Relaxed structures from a DFT study of an adatom of F on free-standing monolayer 1T-HfS2

They can include metastable forms and reference structures, such as a clean host or a free molecule. Learned potentials proposed many of the starting structures, and made any amorphous part.

A slab (FHf36S72, charge -1), relaxed in HSE06:
109
Lattice="21.8967 0 0 -10.9484 18.9631 0 0 0 19" pbc="T T F"
S 10.95 4.207 7.242
S 9.119 7.378 7.242
S 12.781 7.378 7.241
S -3.643 10.538 7.246
S 0.002 10.529 7.244
S 3.648 10.537 7.247
S -1.828 13.699 7.245
S 1.833 13.699 7.245
S 0.002 16.852 7.247
S 9.108 1.045 7.265
S 12.792 1.044 7.264
S 7.266 4.194 7.286
S 14.634 4.194 7.282
S -1.808 7.352 7.296
S 1.813 7.352 7.298
S 5.459 7.364 7.265
S 16.441 7.364 7.262
S 7.302 10.555 7.265
S 10.95 10.575 7.283
S 14.599 10.555 7.263
S -5.485 13.719 7.296
S 5.489 13.72 7.297
S -3.674 16.856 7.297
S 3.679 16.855 7.297
S 5.414 1.032 7.39
S 16.486 1.032 7.388
S 0.003 4.169 7.439
S 3.602 4.171 7.391
S 18.298 4.172 7.387
S 9.138 13.76 7.389
S 12.763 13.759 7.388
S -7.336 16.879 7.439
S 7.34 16.879 7.44
S 1.647 0.95 7.825
S 20.254 0.95 7.824
S 10.95 17.064 7.824
Hf 9.123 3.157 8.684
Hf 12.777 3.157 8.682
Hf -3.638 6.318 8.736
Hf 3.642 6.318 8.74
Hf 7.296 6.321 8.684
Hf 10.95 6.321 8.666
Hf 14.604 6.321 8.681
Hf -5.47 9.483 8.677
Hf -1.822 9.481 8.689
Hf 1.826 9.481 8.69
Hf 5.474 9.482 8.679
Hf 9.123 9.485 8.683
Hf 12.777 9.485 8.682
Hf -3.648 12.643 8.689
Hf 0.002 12.642 8.67
Hf 3.652 12.643 8.69
Hf -7.294 12.651 8.738
Hf 7.298 12.651 8.738
Hf -1.824 15.803 8.69
Hf 1.828 15.803 8.69
Hf -3.655 18.957 8.739
Hf 0.002 18.961 8.679
Hf 3.659 18.957 8.737
Hf 5.47 3.156 8.793
Hf 16.43 3.157 8.789
Hf 0.002 6.317 8.783
Hf 10.951 12.648 8.791
Hf -5.476 15.804 8.783
Hf 5.48 15.805 8.784
Hf -1.816 3.154 8.937
Hf 1.819 3.154 8.939
Hf -9.124 15.811 8.936
Hf 9.128 15.811 8.938
Hf -7.306 18.959 8.94
Hf 7.311 18.96 8.938
Hf 0.002 0 9.839
S 10.951 2.107 10.114
S 9.135 5.273 10.108
S 12.766 5.273 10.107
S 7.301 8.428 10.114
S 10.951 8.418 10.107
S 14.6 8.428 10.112
S -3.654 8.46 10.131
S 0.002 8.479 10.15
S 3.657 8.46 10.133
S -5.448 11.567 10.131
S -1.814 11.594 10.114
S 1.818 11.594 10.114
S 5.452 11.568 10.133
S -3.604 14.724 10.15
S 0.002 14.739 10.114
S -1.792 17.899 10.133
S 1.797 17.899 10.132
S 7.346 2.111 10.168
S 14.555 2.111 10.165
S 5.502 5.305 10.168
S 16.399 5.305 10.164
S 9.107 11.548 10.166
S 12.795 11.547 10.165
S 3.608 14.724 10.15
S 3.733 2.154 10.331
S 18.167 2.155 10.328
S -1.851 5.382 10.25
S 1.853 5.382 10.253
S -7.212 14.669 10.251
S 7.216 14.669 10.252
S 10.951 14.654 10.329
S -5.36 17.876 10.252
S 5.364 17.877 10.251
S 0.001 2.487 10.528
S -8.794 17.718 10.527
S 8.797 17.72 10.528
F 0.005 0.001 11.759

A slab (FHf36S72, charge -2, net moment 1 μB), relaxed in r2SCAN+rVV10:
109
Lattice="21.7999 0 0 -10.8999 18.8793 0 0 0 19" pbc="T T F"
S 7.26 4.172 7.845
S 10.907 4.172 7.841
S 5.425 7.35 7.846
S 9.084 7.344 7.806
S 12.744 7.35 7.849
S 7.249 10.508 7.843
S 10.919 10.51 7.85
S 9.084 1.003 7.913
S 3.629 4.194 7.919
S 14.539 4.195 7.922
S 3.594 10.514 7.914
S 14.574 10.514 7.912
S 9.085 13.641 7.925
S 5.394 1.001 7.979
S 12.772 1.002 7.977
S 1.747 7.318 7.979
S 16.419 7.32 7.981
S -3.607 10.488 7.985
S -0.026 10.488 7.976
S -1.818 13.635 7.983
S -5.439 13.66 7.986
S 1.807 13.66 7.982
S 5.437 13.707 7.979
S 12.731 13.707 7.983
S -3.648 16.761 7.976
S 0.016 16.762 7.981
S -1.815 7.299 8.077
S -7.304 16.805 8.077
S 3.671 16.804 8.069
S 1.667 0.976 8.241
S 16.503 0.975 8.24
S -0.138 4.103 8.24
S 18.308 4.107 8.236
S 10.893 16.949 8.237
S 7.279 16.951 8.24
S 19.984 1.05 8.359
Hf 5.464 3.146 9.343
Hf 9.083 3.144 9.287
Hf 12.704 3.145 9.343
Hf 3.639 6.307 9.343
Hf 7.268 6.295 9.252
Hf 10.898 6.294 9.252
Hf 14.531 6.307 9.345
Hf 5.447 9.442 9.288
Hf 9.083 9.439 9.253
Hf 12.721 9.443 9.289
Hf 7.258 12.577 9.345
Hf 10.91 12.579 9.347
Hf 1.856 3.17 9.422
Hf 16.315 3.169 9.417
Hf -5.439 9.438 9.389
Hf 1.811 9.439 9.385
Hf -7.263 12.598 9.391
Hf -3.629 12.59 9.424
Hf 0.002 12.59 9.423
Hf 3.634 12.597 9.388
Hf -1.814 15.735 9.423
Hf 9.084 15.692 9.418
Hf -3.638 18.877 9.385
Hf 0.009 18.876 9.386
Hf 3.606 0.023 9.529
Hf 14.564 0.021 9.525
Hf 0.006 6.26 9.528
Hf 18.166 6.26 9.529
Hf -1.813 9.424 9.46
Hf -5.462 15.745 9.461
Hf 1.831 15.743 9.461
Hf 5.483 15.751 9.526
Hf 12.687 15.751 9.531
Hf 18.28 0.067 10.008
Hf 21.691 0.069 10.008
Hf 19.988 3.02 10.007
S 5.499 5.274 10.742
S 9.085 5.265 10.698
S 12.673 5.273 10.742
S 7.284 8.383 10.7
S 10.887 8.384 10.705
S 9.086 11.487 10.744
S 7.301 2.126 10.781
S 10.871 2.126 10.776
S 3.674 8.409 10.781
S 14.496 8.406 10.777
S -5.46 11.533 10.836
S 1.833 11.533 10.833
S 5.459 11.5 10.777
S 12.711 11.499 10.777
S -1.814 17.849 10.833
S 3.749 2.151 10.879
S 14.424 2.151 10.878
S 1.919 5.319 10.878
S 16.253 5.316 10.876
S -3.656 8.43 10.9
S 0.03 8.429 10.894
S -1.814 11.552 10.871
S -7.245 14.646 10.902
S 3.619 14.646 10.894
S 7.257 14.565 10.879
S 10.913 14.566 10.878
S -3.62 14.681 10.872
S -0.007 14.681 10.878
S -5.403 17.84 10.894
S 1.776 17.839 10.893
F 19.987 1.053 11.102
S -1.813 5.331 11.08
S -9.007 17.792 11.081
S 5.378 17.791 11.077
S 0.384 2.32 11.194
S 17.79 2.318 11.185
S 9.085 17.397 11.185

A slab (FHf36S72, charge -2, net moment 1 μB), relaxed in r2SCAN+rVV10:
109
Lattice="21.7999 0 0 -10.8999 18.8793 0 0 0 19" pbc="T T F"
S 10.9 4.19 7.249
S 12.722 7.345 7.249
S 0 10.482 7.242
S -1.824 13.639 7.249
S 1.823 13.639 7.242
S 9.067 1.043 7.268
S 12.732 1.043 7.274
S 7.232 4.177 7.293
S 14.565 4.177 7.298
S -1.804 7.32 7.299
S 1.802 7.32 7.303
S 5.435 7.332 7.264
S 9.076 7.346 7.254
S 16.363 7.331 7.275
S -3.632 10.491 7.253
S 3.628 10.492 7.253
S 7.268 10.507 7.264
S 10.899 10.528 7.294
S 14.53 10.506 7.268
S -5.463 13.657 7.297
S 5.462 13.659 7.303
S -3.659 16.783 7.297
S -0.001 16.779 7.253
S 3.659 16.782 7.299
S 5.391 1.03 7.39
S 16.407 1.031 7.392
S -0.001 4.153 7.441
S 3.587 4.156 7.388
S 18.211 4.155 7.392
S 9.094 13.695 7.388
S 12.704 13.697 7.391
S -7.305 16.804 7.438
S 7.303 16.804 7.441
S 20.155 0.95 7.813
S 1.644 0.952 7.81
S 10.898 16.98 7.81
Hf 10.9 -0.001 8.691
Hf 9.084 3.148 8.7
Hf 12.715 3.146 8.704
Hf 3.63 6.298 8.749
Hf 7.263 6.296 8.699
Hf 10.897 6.295 8.686
Hf 14.533 6.295 8.704
Hf -5.448 9.44 8.691
Hf -1.813 9.442 8.7
Hf 1.82 9.44 8.698
Hf 5.449 9.44 8.691
Hf 9.079 9.442 8.699
Hf 12.716 9.439 8.7
Hf -7.264 12.59 8.747
Hf -3.63 12.585 8.697
Hf 0.003 12.585 8.678
Hf 3.635 12.584 8.698
Hf 7.26 12.587 8.75
Hf -1.813 15.731 8.697
Hf 1.816 15.729 8.7
Hf -3.635 18.876 8.746
Hf 5.449 3.147 8.8
Hf 16.353 3.145 8.807
Hf -3.625 6.294 8.751
Hf 0.002 6.294 8.792
Hf 10.898 12.588 8.801
Hf -5.45 15.733 8.787
Hf 5.449 15.731 8.793
Hf 3.635 18.872 8.751
Hf 3.628 0 8.936
Hf -1.81 3.144 8.94
Hf 1.817 3.148 8.939
Hf -9.087 15.738 8.936
Hf 9.08 15.733 8.939
Hf 7.271 18.876 8.941
Hf 0 0.001 9.827
S 10.901 2.096 10.134
S 12.71 5.249 10.131
S 9.092 5.25 10.137
S 7.269 8.39 10.133
S 10.899 8.381 10.137
S 14.536 8.391 10.134
S -5.424 11.517 10.147
S -1.806 11.543 10.133
S 1.81 11.542 10.128
S 0.001 14.673 10.133
S -1.786 17.819 10.147
S 7.311 2.101 10.187
S 14.49 2.1 10.19
S 5.477 5.279 10.183
S 16.327 5.281 10.19
S -3.637 8.423 10.153
S 0.001 8.439 10.164
S 3.639 8.423 10.157
S 5.425 11.517 10.157
S 9.067 11.498 10.183
S 12.736 11.498 10.187
S -3.589 14.659 10.16
S 3.592 14.659 10.164
S 1.787 17.818 10.153
S 3.714 2.142 10.338
S 18.09 2.142 10.341
S -1.843 5.354 10.264
S 1.845 5.356 10.267
S -7.183 14.605 10.262
S 7.185 14.604 10.268
S 10.902 14.593 10.339
S -5.34 17.798 10.261
S 5.343 17.799 10.265
S 0.002 2.47 10.529
S -8.761 17.645 10.525
S 8.762 17.643 10.53
F 0.001 0 11.758

A slab (FHf36S72, charge +1, net moment 2 μB), relaxed in HSE06:
109
Lattice="21.8967 0 0 -10.9484 18.9631 0 0 0 19" pbc="T T F"
S 10.951 4.206 7.234
S 9.119 7.378 7.234
S 12.783 7.378 7.235
S -3.647 10.534 7.225
S 0.002 10.525 7.216
S 3.651 10.535 7.223
S -1.831 13.699 7.217
S 1.835 13.7 7.216
S 0.002 16.855 7.223
S 9.104 1.045 7.252
S 12.797 1.045 7.253
S 7.259 4.189 7.28
S 14.643 4.189 7.282
S -1.808 7.342 7.283
S 1.811 7.342 7.282
S 5.459 7.359 7.251
S 16.442 7.359 7.254
S 7.306 10.557 7.252
S 10.951 10.584 7.282
S 14.596 10.557 7.254
S -5.492 13.724 7.284
S 5.497 13.724 7.282
S -3.683 16.858 7.282
S 3.687 16.858 7.282
S 5.395 1.025 7.405
S 16.507 1.026 7.406
S 3.587 4.156 7.405
S 18.314 4.157 7.407
S 9.143 13.779 7.406
S 12.759 13.779 7.407
S 0.002 4.147 7.468
S -7.354 16.888 7.468
S 7.359 16.889 7.468
S 1.636 0.942 7.873
S 20.266 0.942 7.874
S 10.951 17.076 7.874
Hf 0.002 12.641 8.637
Hf 10.951 0 8.66
Hf 9.125 3.159 8.674
Hf 12.776 3.159 8.675
Hf -3.643 6.318 8.729
Hf 3.647 6.318 8.726
Hf 7.3 6.32 8.674
Hf 10.951 6.32 8.657
Hf 14.601 6.32 8.676
Hf -5.472 9.481 8.663
Hf -1.823 9.481 8.664
Hf 1.828 9.481 8.662
Hf 5.477 9.481 8.66
Hf 9.125 9.482 8.675
Hf 12.776 9.482 8.676
Hf -7.296 12.646 8.729
Hf -3.647 12.64 8.664
Hf 3.652 12.641 8.662
Hf 7.301 12.646 8.727
Hf -1.822 15.802 8.663
Hf 1.826 15.803 8.662
Hf -3.651 18.96 8.727
Hf 3.656 18.96 8.727
Hf 5.474 3.158 8.797
Hf 16.427 3.158 8.799
Hf 0.002 6.322 8.773
Hf 10.951 12.644 8.799
Hf -5.47 15.801 8.773
Hf 5.475 15.801 8.773
Hf -1.815 3.162 8.99
Hf 1.819 3.162 8.989
Hf -9.116 15.807 8.991
Hf 9.12 15.808 8.99
Hf -7.299 18.955 8.989
Hf 7.303 18.955 8.99
Hf 0.002 -0.001 9.878
S 10.95 2.101 10.103
S 9.134 5.272 10.1
S 12.766 5.272 10.102
S 7.296 8.43 10.103
S 10.95 8.417 10.101
S 14.604 8.43 10.105
S -3.648 8.465 10.119
S 0.003 8.487 10.133
S 3.653 8.465 10.116
S -5.44 11.568 10.119
S -1.81 11.595 10.089
S 1.816 11.595 10.088
S 5.445 11.568 10.116
S -3.595 14.719 10.133
S 0.003 14.735 10.088
S 3.6 14.719 10.132
S -1.789 17.892 10.117
S 1.794 17.891 10.117
S 7.351 2.106 10.163
S 14.55 2.106 10.165
S 5.501 5.31 10.163
S 16.4 5.31 10.166
S 9.1 11.544 10.164
S 12.8 11.545 10.166
S -1.849 5.402 10.26
S 1.854 5.402 10.259
S -7.192 14.658 10.261
S 7.197 14.658 10.26
S -5.341 17.865 10.26
S 5.346 17.864 10.26
S 3.744 2.159 10.355
S 18.158 2.159 10.357
S 10.95 14.643 10.357
S 0.002 2.5 10.575
S -8.78 17.713 10.575
S 8.785 17.712 10.575
F 0.003 -0.001 11.784

A slab (FHf36S72, net moment 1 μB), relaxed in HSE06:
109
Lattice="21.8967 0 0 -10.9484 18.9631 0 0 0 19" pbc="T T F"
S 1.846 1.065 7.248
S 16.404 1.065 7.248
S 20.073 1.07 7.248
S 9.125 13.674 7.249
S 7.286 16.847 7.249
S 10.964 16.847 7.249
S 5.479 1.055 7.28
S 9.125 1.055 7.284
S 12.77 1.055 7.28
S 0.006 4.221 7.272
S 3.654 4.217 7.28
S 7.301 4.215 7.284
S 10.948 4.215 7.284
S 14.596 4.217 7.28
S 18.244 4.221 7.272
S -1.823 7.378 7.282
S 1.827 7.377 7.283
S 5.476 7.374 7.284
S 9.125 7.373 7.284
S 12.773 7.374 7.284
S 16.422 7.377 7.284
S -3.648 10.536 7.287
S 0.001 10.536 7.287
S 3.65 10.533 7.284
S 7.299 10.532 7.28
S 10.95 10.532 7.281
S 14.6 10.533 7.284
S -5.47 13.694 7.283
S -1.824 13.695 7.288
S 1.823 13.694 7.282
S 5.472 13.688 7.273
S 12.778 13.688 7.274
S -7.29 16.857 7.273
S -3.646 16.856 7.284
S -0.001 16.856 7.284
S 3.643 16.857 7.273
Hf 0.022 0.012 8.647
Hf 18.228 0.012 8.647
Hf 9.125 15.779 8.648
Hf 3.653 -0.001 8.71
Hf 7.301 0 8.716
Hf 10.949 0 8.716
Hf 14.596 -0.001 8.709
Hf -1.823 3.162 8.698
Hf 1.826 3.163 8.709
Hf 5.476 3.161 8.715
Hf 9.125 3.161 8.719
Hf 12.774 3.161 8.715
Hf 16.424 3.163 8.709
Hf -3.648 6.321 8.713
Hf 0.001 6.321 8.713
Hf 3.651 6.322 8.716
Hf 7.3 6.321 8.719
Hf 10.95 6.321 8.719
Hf 14.599 6.322 8.716
Hf -5.473 9.482 8.72
Hf -1.823 9.482 8.72
Hf 1.826 9.482 8.719
Hf 5.475 9.481 8.716
Hf 9.125 9.481 8.715
Hf 12.775 9.481 8.716
Hf -7.297 12.643 8.714
Hf -3.648 12.642 8.721
Hf 0.001 12.642 8.721
Hf 3.65 12.643 8.713
Hf 7.298 12.641 8.71
Hf 10.952 12.641 8.71
Hf -9.121 15.802 8.699
Hf -5.473 15.802 8.714
Hf -1.823 15.803 8.72
Hf 1.826 15.802 8.713
Hf 5.475 15.802 8.698
S -0.002 2.092 10.121
S 3.646 2.105 10.142
S 7.299 2.107 10.15
S 10.951 2.107 10.15
S 14.604 2.104 10.142
S 18.252 2.091 10.12
S -1.823 5.261 10.141
S 1.825 5.264 10.146
S 5.475 5.267 10.15
S 12.775 5.266 10.15
S 16.425 5.264 10.146
S 7.301 8.429 10.15
S 10.949 8.429 10.15
S 5.478 11.592 10.146
S 9.125 11.594 10.143
S 12.772 11.592 10.147
S -7.303 14.752 10.142
S 3.656 14.752 10.142
S 7.312 14.76 10.122
S 10.938 14.76 10.122
S -9.137 17.915 10.121
S -5.477 17.911 10.146
S 1.83 17.911 10.146
S 5.49 17.915 10.121
S 9.125 17.911 10.069
S 9.125 5.268 10.152
S -3.648 8.425 10.151
S 0.002 8.425 10.151
S 3.652 8.427 10.151
S 14.598 8.427 10.151
S -5.475 11.589 10.151
S -1.823 11.588 10.154
S 1.828 11.59 10.151
S -3.65 14.751 10.151
S 0.004 14.751 10.151
S -1.823 17.911 10.151
F 9.125 17.913 11.752

A slab (FHf36S72, charge +1), relaxed in rev-vdW-DF2:
109
Lattice="21.7761 0 0 -10.888 18.8586 0 0 0 19" pbc="T T F"
S 19.961 1.02 7.347
S 1.92 1.11 7.32
S 16.227 1.11 7.321
S 9.073 13.499 7.32
S 7.284 16.779 7.347
S 10.863 16.779 7.347
S 5.47 1.067 7.419
S 9.073 1.066 7.434
S 12.676 1.067 7.419
S 0.02 4.197 7.374
S 3.658 4.206 7.419
S 14.488 4.206 7.419
S 18.127 4.197 7.374
S -1.815 7.338 7.38
S 1.831 7.333 7.404
S 5.459 7.327 7.434
S 12.688 7.327 7.434
S 16.316 7.333 7.404
S 7.261 10.446 7.419
S 10.885 10.446 7.419
S -3.632 10.476 7.391
S 0.003 10.476 7.391
S 3.639 10.465 7.404
S 14.507 10.465 7.404
S -5.442 13.62 7.38
S -1.815 13.625 7.391
S 1.812 13.62 7.38
S 5.45 13.602 7.374
S 12.697 13.602 7.374
S -7.245 16.779 7.374
S -3.623 16.779 7.404
S -0.006 16.779 7.404
S 3.615 16.779 7.374
S 7.269 4.198 7.453
S 10.878 4.198 7.453
S 9.073 7.323 7.453
Hf 0.15 0.088 8.663
Hf 17.997 0.088 8.664
Hf 9.073 15.544 8.664
Hf -1.815 3.156 8.787
Hf -3.625 6.298 8.826
Hf -0.004 6.298 8.825
Hf -5.44 9.433 8.845
Hf -1.815 9.435 8.838
Hf 1.81 9.433 8.845
Hf -7.248 12.572 8.826
Hf -3.626 12.571 8.838
Hf -0.004 12.571 8.838
Hf 3.618 12.572 8.826
Hf -9.064 15.711 8.787
Hf -5.437 15.708 8.826
Hf -1.815 15.711 8.845
Hf 1.808 15.708 8.826
Hf 5.434 15.711 8.787
Hf 3.685 0.001 8.855
Hf 7.274 0.002 8.875
Hf 10.873 0.002 8.875
Hf 14.462 0.002 8.855
Hf 9.073 3.149 8.911
Hf 1.843 3.192 8.855
Hf 5.459 3.153 8.895
Hf 12.688 3.153 8.895
Hf 16.304 3.192 8.855
Hf 3.638 6.3 8.875
Hf 7.263 6.285 8.911
Hf 10.884 6.285 8.911
Hf 14.509 6.3 8.875
Hf 5.437 9.417 8.875
Hf 9.073 9.413 8.896
Hf 12.709 9.416 8.875
Hf 7.231 12.525 8.855
Hf 10.915 12.525 8.855
S 9.074 17.812 10.048
S -0.006 2.059 10.225
S 18.153 2.06 10.226
S 7.288 14.692 10.226
S 10.859 14.693 10.226
S -9.108 17.826 10.225
S 5.479 17.825 10.226
S 3.618 2.09 10.307
S 7.256 2.085 10.344
S 10.891 2.085 10.344
S 14.528 2.09 10.307
S -1.815 5.217 10.264
S 1.799 5.242 10.305
S 5.433 5.243 10.344
S 12.714 5.243 10.344
S 16.348 5.243 10.305
S -3.624 8.377 10.287
S -0.006 8.377 10.287
S 3.617 8.39 10.319
S 7.251 8.391 10.344
S 10.896 8.391 10.344
S 14.53 8.39 10.319
S -5.446 11.533 10.287
S -1.815 11.526 10.288
S 1.816 11.533 10.287
S 5.434 11.538 10.305
S 9.073 11.538 10.307
S 12.713 11.538 10.305
S -7.278 14.68 10.264
S -3.637 14.667 10.287
S 0.008 14.667 10.287
S 3.649 14.68 10.264
S -5.45 17.797 10.305
S -1.815 17.798 10.319
S 1.82 17.797 10.305
S 9.073 5.24 10.362
F 9.074 17.813 11.68

A slab (FHf36S72, net moment 1 μB), relaxed in rev-vdW-DF2:
109
Lattice="21.7761 0 0 -10.888 18.8586 0 0 0 19" pbc="T T F"
S 9.056 1.038 7.244
S 12.722 1.038 7.243
S 10.888 4.184 7.22
S 5.428 7.324 7.242
S 9.068 7.338 7.22
S 12.71 7.339 7.22
S 16.35 7.325 7.242
S -3.624 10.481 7.228
S 0.001 10.472 7.226
S 3.626 10.481 7.227
S 7.26 10.499 7.243
S 14.518 10.499 7.243
S -1.819 13.624 7.229
S 1.821 13.624 7.227
S 0.001 16.758 7.229
S 7.221 4.169 7.265
S 14.557 4.169 7.262
S -1.798 7.312 7.275
S 1.801 7.312 7.275
S 10.889 10.523 7.265
S -5.455 13.646 7.278
S 5.458 13.646 7.277
S -3.656 16.762 7.279
S 3.658 16.762 7.277
S 5.379 1.025 7.373
S 16.4 1.025 7.37
S 0.002 4.143 7.422
S 3.577 4.145 7.372
S 18.201 4.146 7.368
S 9.088 13.691 7.372
S 12.691 13.69 7.373
S -7.299 16.788 7.425
S 7.302 16.788 7.424
S 1.63 0.941 7.808
S 20.149 0.94 7.806
S 10.889 16.979 7.808
Hf 10.889 -0.001 8.674
Hf 9.073 3.141 8.678
Hf 12.706 3.141 8.675
Hf -3.62 6.284 8.728
Hf 3.623 6.283 8.73
Hf 7.256 6.287 8.676
Hf 10.889 6.287 8.661
Hf 14.522 6.286 8.675
Hf -5.442 9.431 8.673
Hf -1.814 9.43 8.687
Hf 1.817 9.429 8.686
Hf 5.444 9.43 8.672
Hf 9.073 9.433 8.677
Hf 12.706 9.433 8.676
Hf -7.256 12.581 8.732
Hf -3.628 12.573 8.688
Hf 0.002 12.573 8.668
Hf 3.632 12.573 8.688
Hf 7.259 12.582 8.731
Hf -1.814 15.717 8.689
Hf 1.816 15.717 8.688
Hf -3.635 18.854 8.732
Hf 3.637 18.854 8.73
Hf 5.441 3.141 8.793
Hf 16.338 3.141 8.789
Hf 0.001 6.285 8.777
Hf 10.889 12.578 8.792
Hf -5.444 15.717 8.781
Hf 5.447 15.718 8.78
Hf -1.808 3.14 8.938
Hf 1.81 3.14 8.941
Hf -9.072 15.724 8.941
Hf 9.076 15.723 8.943
Hf -7.265 18.856 8.943
Hf 7.267 18.856 8.94
Hf 0.002 0.001 9.848
S 10.89 2.096 10.125
S 9.083 5.245 10.119
S 12.696 5.244 10.118
S -3.634 8.413 10.144
S 3.637 8.414 10.144
S 7.26 8.383 10.125
S 10.889 8.372 10.119
S 14.519 8.382 10.124
S -5.418 11.504 10.146
S -1.804 11.53 10.13
S 1.807 11.53 10.13
S 5.421 11.504 10.145
S 0.002 14.658 10.131
S -1.783 17.801 10.147
S 1.786 17.801 10.146
S 7.306 2.099 10.18
S 14.473 2.099 10.177
S 5.47 5.279 10.179
S 16.308 5.278 10.177
S 0.002 8.434 10.163
S 9.053 11.484 10.179
S 12.725 11.484 10.18
S -3.583 14.643 10.167
S 3.586 14.643 10.165
S 3.711 2.143 10.347
S 18.066 2.144 10.343
S -1.842 5.358 10.264
S 1.844 5.358 10.265
S -7.169 14.585 10.268
S 7.172 14.585 10.266
S 10.89 14.574 10.346
S -5.326 17.777 10.267
S 5.329 17.777 10.266
S 0 2.485 10.544
S -8.735 17.617 10.546
S 8.74 17.619 10.545
F 0.003 0.004 11.78

A slab (FHf36S72, charge -1), relaxed in rev-vdW-DF2:
109
Lattice="21.7761 0 0 -10.888 18.8586 0 0 0 19" pbc="T T F"
S 10.89 4.184 7.227
S 9.069 7.338 7.228
S 12.71 7.338 7.228
S -3.623 10.481 7.242
S 0.001 10.472 7.242
S 3.625 10.481 7.241
S -1.818 13.623 7.242
S 1.821 13.623 7.242
S 0.002 16.756 7.24
S 9.058 1.037 7.251
S 12.721 1.037 7.251
S 7.224 4.17 7.269
S 14.555 4.17 7.27
S -1.799 7.314 7.288
S 1.801 7.314 7.287
S 5.428 7.325 7.252
S 16.351 7.325 7.253
S 7.26 10.498 7.254
S 10.889 10.519 7.272
S 14.52 10.497 7.254
S -5.453 13.643 7.289
S 5.457 13.643 7.289
S -3.653 16.76 7.287
S 3.657 16.76 7.288
S 5.387 1.027 7.369
S 16.393 1.027 7.37
S 0.002 4.15 7.418
S 3.583 4.151 7.369
S 18.196 4.151 7.371
S 9.086 13.682 7.373
S 12.693 13.681 7.372
S -7.292 16.782 7.417
S 7.296 16.783 7.42
S 1.634 0.942 7.791
S 20.145 0.943 7.791
S 10.889 16.973 7.794
Hf 9.073 3.139 8.683
Hf 12.706 3.139 8.683
Hf -3.618 6.283 8.742
Hf 3.621 6.283 8.74
Hf 7.255 6.286 8.683
Hf 10.889 6.286 8.669
Hf 14.524 6.286 8.684
Hf -5.44 9.43 8.685
Hf -1.813 9.428 8.702
Hf 1.816 9.428 8.701
Hf 5.443 9.43 8.684
Hf 9.072 9.433 8.685
Hf 12.707 9.432 8.685
Hf -7.254 12.582 8.743
Hf -3.628 12.573 8.703
Hf 0.002 12.572 8.684
Hf 3.632 12.573 8.702
Hf 7.257 12.582 8.743
Hf -1.814 15.716 8.701
Hf 1.817 15.716 8.701
Hf -3.635 18.851 8.739
Hf 0.002 18.856 8.683
Hf 3.639 18.852 8.74
Hf 5.441 3.139 8.792
Hf 16.339 3.139 8.793
Hf 0.002 6.282 8.789
Hf 10.89 12.577 8.797
Hf -5.446 15.717 8.789
Hf 5.449 15.719 8.79
Hf 3.623 -0.002 8.925
Hf 18.16 -0.002 8.926
Hf -1.808 3.136 8.927
Hf 1.811 3.136 8.922
Hf -9.075 15.722 8.924
Hf 9.078 15.72 8.927
Hf 0.003 0 9.835
S 10.89 2.097 10.131
S 9.083 5.243 10.125
S 12.696 5.243 10.125
S 7.261 8.381 10.133
S 10.889 8.371 10.126
S 14.518 8.38 10.134
S -1.805 11.529 10.144
S 1.808 11.529 10.143
S 0.002 14.659 10.143
S 7.304 2.1 10.183
S 14.475 2.1 10.183
S 5.471 5.275 10.182
S 16.307 5.274 10.184
S -3.635 8.412 10.157
S 0.002 8.43 10.176
S 3.638 8.411 10.155
S -5.42 11.504 10.157
S 5.423 11.503 10.157
S 9.056 11.484 10.186
S 12.723 11.484 10.186
S -3.586 14.644 10.176
S 3.589 14.644 10.176
S -1.784 17.803 10.155
S 1.787 17.803 10.155
S 3.709 2.139 10.337
S 18.072 2.14 10.339
S -1.841 5.348 10.268
S 1.844 5.348 10.267
S -7.176 14.589 10.269
S 7.18 14.59 10.27
S 10.89 14.578 10.341
S -5.334 17.781 10.267
S 5.336 17.781 10.268
S 0.003 2.477 10.529
S -8.74 17.62 10.529
S 8.746 17.622 10.531
F 0.005 0.003 11.773
